Relaxed structures: Cd(0001) on SiO2(110) (rutile structure)

The metal film is strained to fit the substrate, and the learned potential PET-MAD placed it. DFT then relaxed the substrate's upper half and the film's two nearest planes, with the rest of the film rigid.

The interface (48 Cd, 72 O and 36 Si atoms), relaxed in r2SCAN+rVV10:
156
Lattice="0 -8.0037 0 11.8098 -2.6679 0 0 0 30.5234" pbc="T T F"
O 2.953 -8.007 5.5
O 8.857 -8.007 5.5
O 2.953 -5.339 5.5
O 8.857 -5.339 5.5
O 2.953 -2.671 5.5
O 8.857 -2.671 5.5
O 6.994 -9.34 6.539
Si 8.858 -9.341 6.499
O 10.722 -9.34 6.537
O 1.089 -6.672 6.539
Si 2.953 -6.673 6.499
O 4.817 -6.672 6.537
O 6.994 -6.672 6.539
Si 8.858 -6.673 6.499
O 10.722 -6.672 6.537
O 1.089 -4.004 6.539
Si 2.953 -4.005 6.499
O 4.817 -4.004 6.537
O 6.994 -4.004 6.539
Si 8.858 -4.005 6.499
O 10.722 -4.004 6.537
O 1.089 -1.336 6.539
Si 2.953 -1.337 6.499
O 4.817 -1.336 6.537
Si 5.905 -8.006 6.781
Si 0 -5.338 6.781
Si 5.905 -5.338 6.781
Si 0 -2.67 6.781
Si 5.905 -2.67 6.781
Si 0 -0.002 6.781
O 2.953 -8.005 7.809
O 8.858 -8.005 7.809
O 2.953 -5.337 7.809
O 8.858 -5.337 7.809
O 2.953 -2.669 7.809
O 8.858 -2.669 7.809
O 5.905 -8.004 8.478
O 0 -5.336 8.478
O 5.905 -5.336 8.478
O 0 -2.668 8.478
O 5.905 -2.669 8.478
O 0 -0.001 8.478
O 7.71 -9.338 9.617
O 10.004 -9.338 9.617
Si 2.952 -8.004 9.617
Si 8.857 -8.004 9.617
Si 0 -6.67 9.617
O 1.806 -6.67 9.617
O 4.099 -6.67 9.617
Si 5.905 -6.67 9.617
O 7.71 -6.67 9.617
O 10.004 -6.67 9.617
Si 2.952 -5.336 9.617
Si 8.857 -5.336 9.617
Si 0 -4.002 9.617
O 1.806 -4.002 9.617
O 4.099 -4.002 9.617
Si 5.905 -4.002 9.617
O 7.71 -4.002 9.617
O 10.004 -4.002 9.617
Si 2.952 -2.668 9.617
Si 8.857 -2.668 9.617
Si 0 -1.334 9.617
O 1.806 -1.334 9.617
O 4.099 -1.334 9.617
Si 5.905 -1.334 9.617
O 5.905 -8.004 10.759
O 0 -5.337 10.758
O 5.905 -5.335 10.759
O 0.001 -2.667 10.759
O 5.905 -2.667 10.758
O 0 0 10.754
O 2.954 -8.007 11.42
O 8.855 -8.001 11.423
O 2.953 -5.339 11.42
O 8.855 -5.332 11.421
O 2.954 -2.67 11.424
O 8.855 -2.664 11.419
Si 5.904 -8.003 12.475
Si 0 -5.336 12.479
Si 5.905 -5.335 12.476
Si 0 -2.668 12.481
Si 5.905 -2.666 12.471
Si -0.001 0 12.462
O 7.002 -9.334 12.681
Si 8.861 -9.328 12.702
O 10.713 -9.337 12.671
O 1.098 -6.676 12.67
Si 2.95 -6.682 12.696
O 4.807 -6.673 12.675
O 7.002 -6.666 12.679
Si 8.858 -6.657 12.699
O 10.711 -6.666 12.671
O 1.1 -4.006 12.671
Si 2.952 -4.013 12.696
O 4.806 -4.003 12.678
O 7.001 -3.996 12.679
Si 8.859 -3.988 12.698
O 10.712 -3.995 12.669
O 1.097 -1.334 12.672
Si 2.948 -1.341 12.702
O 4.807 -1.337 12.681
O 2.947 -8.013 13.721
O 8.863 -7.99 13.72
O 2.954 -5.35 13.716
O 8.856 -5.32 13.717
O 2.946 -2.681 13.72
O 8.862 -2.656 13.72
Cd 11.381 -5.204 16.247
Cd 1.543 -8.251 16.329
Cd 9.391 -7.485 16.346
Cd 6.421 -6.754 16.301
Cd 3.47 -5.995 16.326
Cd 0.529 -5.402 16.261
Cd 5.462 -3.86 16.337
Cd 2.512 -3.108 16.317
Cd 10.372 -2.346 16.319
Cd 7.424 -1.697 16.343
Cd 4.488 -8.925 16.363
Cd 8.435 -4.615 16.36
Cd 10.759 -8.634 19.074
Cd 7.798 -7.961 19.072
Cd 4.848 -7.28 19.083
Cd 1.888 -6.614 19.088
Cd 9.782 -5.745 19.072
Cd 6.813 -5.069 19.087
Cd 3.867 -4.384 19.095
Cd 0.91 -3.732 19.062
Cd 11.739 -3.515 19.08
Cd 8.788 -2.851 19.097
Cd 5.834 -2.17 19.099
Cd 2.877 -1.498 19.09
Cd 10.39 -10.311 21.761
Cd 7.437 -9.644 21.761
Cd 4.485 -8.977 21.761
Cd 1.533 -8.31 21.761
Cd 9.406 -7.421 21.761
Cd 6.453 -6.754 21.761
Cd 3.501 -6.087 21.761
Cd 0.548 -5.42 21.761
Cd 11.374 -5.198 21.761
Cd 8.422 -4.531 21.761
Cd 5.469 -3.864 21.761
Cd 2.517 -3.197 21.761
Cd 10.718 -8.607 24.547
Cd 7.765 -7.94 24.547
Cd 4.813 -7.273 24.547
Cd 1.861 -6.606 24.547
Cd 9.734 -5.717 24.547
Cd 6.781 -5.05 24.547
Cd 3.829 -4.383 24.547
Cd 0.876 -3.716 24.547
Cd 11.702 -3.493 24.547
Cd 8.75 -2.826 24.547
Cd 5.797 -2.159 24.547
Cd 2.845 -1.492 24.547

The strained film alone (48 Cd atoms), relaxed in r2SCAN+rVV10:
48
Lattice="0 -8.0037 0 11.8098 -2.6679 0 0 0 30.5234" pbc="T T F"
Cd 10.385 -10.29 16.332
Cd 7.429 -9.626 16.334
Cd 4.471 -8.994 16.314
Cd 1.519 -8.342 16.325
Cd 9.401 -7.394 16.312
Cd 3.507 -6.123 16.314
Cd 8.402 -4.502 16.306
Cd 5.459 -3.864 16.338
Cd 2.509 -3.233 16.332
Cd 6.448 -6.757 16.376
Cd 0.551 -5.429 16.391
Cd 11.36 -5.197 16.395
Cd 10.751 -8.603 19.092
Cd 7.81 -7.941 19.082
Cd 4.85 -7.282 19.089
Cd 1.901 -6.611 19.084
Cd 9.761 -5.709 19.086
Cd 6.819 -5.049 19.088
Cd 3.867 -4.39 19.085
Cd 0.912 -3.713 19.106
Cd 11.737 -3.489 19.093
Cd 8.785 -2.823 19.081
Cd 5.833 -2.161 19.087
Cd 2.882 -1.497 19.082
Cd 10.39 -10.311 21.761
Cd 7.437 -9.644 21.761
Cd 4.485 -8.977 21.761
Cd 1.533 -8.31 21.761
Cd 9.406 -7.421 21.761
Cd 6.453 -6.754 21.761
Cd 3.501 -6.087 21.761
Cd 0.548 -5.42 21.761
Cd 11.374 -5.198 21.761
Cd 8.422 -4.531 21.761
Cd 5.469 -3.864 21.761
Cd 2.517 -3.197 21.761
Cd 10.718 -8.607 24.547
Cd 7.765 -7.94 24.547
Cd 4.813 -7.273 24.547
Cd 1.861 -6.606 24.547
Cd 9.734 -5.717 24.547
Cd 6.781 -5.05 24.547
Cd 3.829 -4.383 24.547
Cd 0.876 -3.716 24.547
Cd 11.702 -3.493 24.547
Cd 8.75 -2.826 24.547
Cd 5.797 -2.159 24.547
Cd 2.845 -1.492 24.547

The substrate's slab alone (72 O and 36 Si atoms), relaxed in r2SCAN+rVV10:
108
Lattice="0 -8.0037 0 11.8098 -2.6679 0 0 0 30.5234" pbc="T T F"
O 2.953 -8.007 5.5
O 8.857 -8.007 5.5
O 2.953 -5.339 5.5
O 8.857 -5.339 5.5
O 2.953 -2.671 5.5
O 8.857 -2.671 5.5
O 6.994 -9.34 6.539
Si 8.858 -9.341 6.499
O 10.722 -9.34 6.537
O 1.089 -6.672 6.539
Si 2.953 -6.673 6.499
O 4.817 -6.672 6.537
O 6.994 -6.672 6.539
Si 8.858 -6.673 6.499
O 10.722 -6.672 6.537
O 1.089 -4.004 6.539
Si 2.953 -4.005 6.499
O 4.817 -4.004 6.537
O 6.994 -4.004 6.539
Si 8.858 -4.005 6.499
O 10.722 -4.004 6.537
O 1.089 -1.336 6.539
Si 2.953 -1.337 6.499
O 4.817 -1.336 6.537
Si 5.905 -8.006 6.781
Si 0 -5.338 6.781
Si 5.905 -5.338 6.781
Si 0 -2.67 6.781
Si 5.905 -2.67 6.781
Si 0 -0.002 6.781
O 2.953 -8.005 7.809
O 8.858 -8.005 7.809
O 2.953 -5.337 7.809
O 8.858 -5.337 7.809
O 2.953 -2.669 7.809
O 8.858 -2.669 7.809
O 5.905 -8.004 8.478
O 0 -5.336 8.478
O 5.905 -5.336 8.478
O 0 -2.668 8.478
O 5.905 -2.669 8.478
O 0 -0.001 8.478
O 7.71 -9.338 9.617
O 10.004 -9.338 9.617
Si 2.952 -8.004 9.617
Si 8.857 -8.004 9.617
Si 0 -6.67 9.617
O 1.806 -6.67 9.617
O 4.099 -6.67 9.617
Si 5.905 -6.67 9.617
O 7.71 -6.67 9.617
O 10.004 -6.67 9.617
Si 2.952 -5.336 9.617
Si 8.857 -5.336 9.617
Si 0 -4.002 9.617
O 1.806 -4.002 9.617
O 4.099 -4.002 9.617
Si 5.905 -4.002 9.617
O 7.71 -4.002 9.617
O 10.004 -4.002 9.617
Si 2.952 -2.668 9.617
Si 8.857 -2.668 9.617
Si 0 -1.334 9.617
O 1.806 -1.334 9.617
O 4.099 -1.334 9.617
Si 5.905 -1.334 9.617
O 5.905 -8.004 10.756
O 0 -5.336 10.756
O 5.905 -5.336 10.756
O 0 -2.668 10.756
O 5.905 -2.668 10.756
O 0 -0.001 10.756
O 2.952 -8.005 11.425
O 8.857 -8.005 11.425
O 2.952 -5.337 11.425
O 8.857 -5.337 11.425
O 2.952 -2.669 11.425
O 8.857 -2.669 11.425
Si 5.905 -8.005 12.453
Si 0 -5.337 12.453
Si 5.905 -5.337 12.453
Si 0 -2.67 12.453
Si 5.905 -2.67 12.453
Si 0 -0.002 12.453
O 6.994 -9.339 12.696
Si 8.857 -9.34 12.735
O 10.721 -9.339 12.696
O 1.089 -6.671 12.696
Si 2.953 -6.672 12.735
O 4.816 -6.671 12.696
O 6.994 -6.671 12.696
Si 8.857 -6.672 12.735
O 10.721 -6.671 12.696
O 1.089 -4.003 12.696
Si 2.953 -4.005 12.735
O 4.816 -4.003 12.696
O 6.994 -4.003 12.696
Si 8.857 -4.005 12.735
O 10.721 -4.004 12.696
O 1.089 -1.336 12.696
Si 2.953 -1.337 12.735
O 4.816 -1.336 12.696
O 2.953 -8.007 13.734
O 8.857 -8.007 13.734
O 2.953 -5.339 13.734
O 8.857 -5.339 13.734
O 2.953 -2.671 13.734
O 8.857 -2.671 13.734

The strained film alone (48 Cd atoms), relaxed in r2SCAN+rVV10:
48
Lattice="0 -8.0037 0 11.8098 -2.6679 0 0 0 30.5234" pbc="T T F"
Cd 10.372 -10.248 16.103
Cd 7.419 -9.581 16.103
Cd 4.467 -8.914 16.103
Cd 1.515 -8.247 16.103
Cd 9.388 -7.358 16.103
Cd 6.435 -6.691 16.103
Cd 3.483 -6.024 16.103
Cd 0.53 -5.357 16.103
Cd 11.356 -5.135 16.103
Cd 8.404 -4.468 16.103
Cd 5.451 -3.801 16.103
Cd 2.499 -3.134 16.103
Cd 10.748 -8.569 18.848
Cd 7.796 -7.902 18.848
Cd 4.843 -7.235 18.848
Cd 1.891 -6.568 18.848
Cd 9.764 -5.679 18.848
Cd 6.812 -5.012 18.848
Cd 3.859 -4.345 18.848
Cd 0.907 -3.678 18.848
Cd 11.732 -3.455 18.848
Cd 8.78 -2.788 18.848
Cd 5.828 -2.121 18.848
Cd 2.875 -1.454 18.848
Cd 10.387 -10.255 21.513
Cd 7.434 -9.588 21.513
Cd 4.482 -8.921 21.513
Cd 1.53 -8.254 21.513
Cd 9.403 -7.364 21.513
Cd 6.45 -6.697 21.513
Cd 3.498 -6.03 21.513
Cd 0.545 -5.363 21.513
Cd 11.371 -5.141 21.513
Cd 8.419 -4.474 21.513
Cd 5.466 -3.807 21.513
Cd 2.514 -3.14 21.513
Cd 10.715 -8.55 24.299
Cd 7.763 -7.883 24.299
Cd 4.81 -7.216 24.299
Cd 1.858 -6.549 24.299
Cd 9.731 -5.66 24.299
Cd 6.778 -4.993 24.299
Cd 3.826 -4.326 24.299
Cd 0.873 -3.659 24.299
Cd 11.699 -3.437 24.299
Cd 8.747 -2.77 24.299
Cd 5.794 -2.103 24.299
Cd 2.842 -1.436 24.299
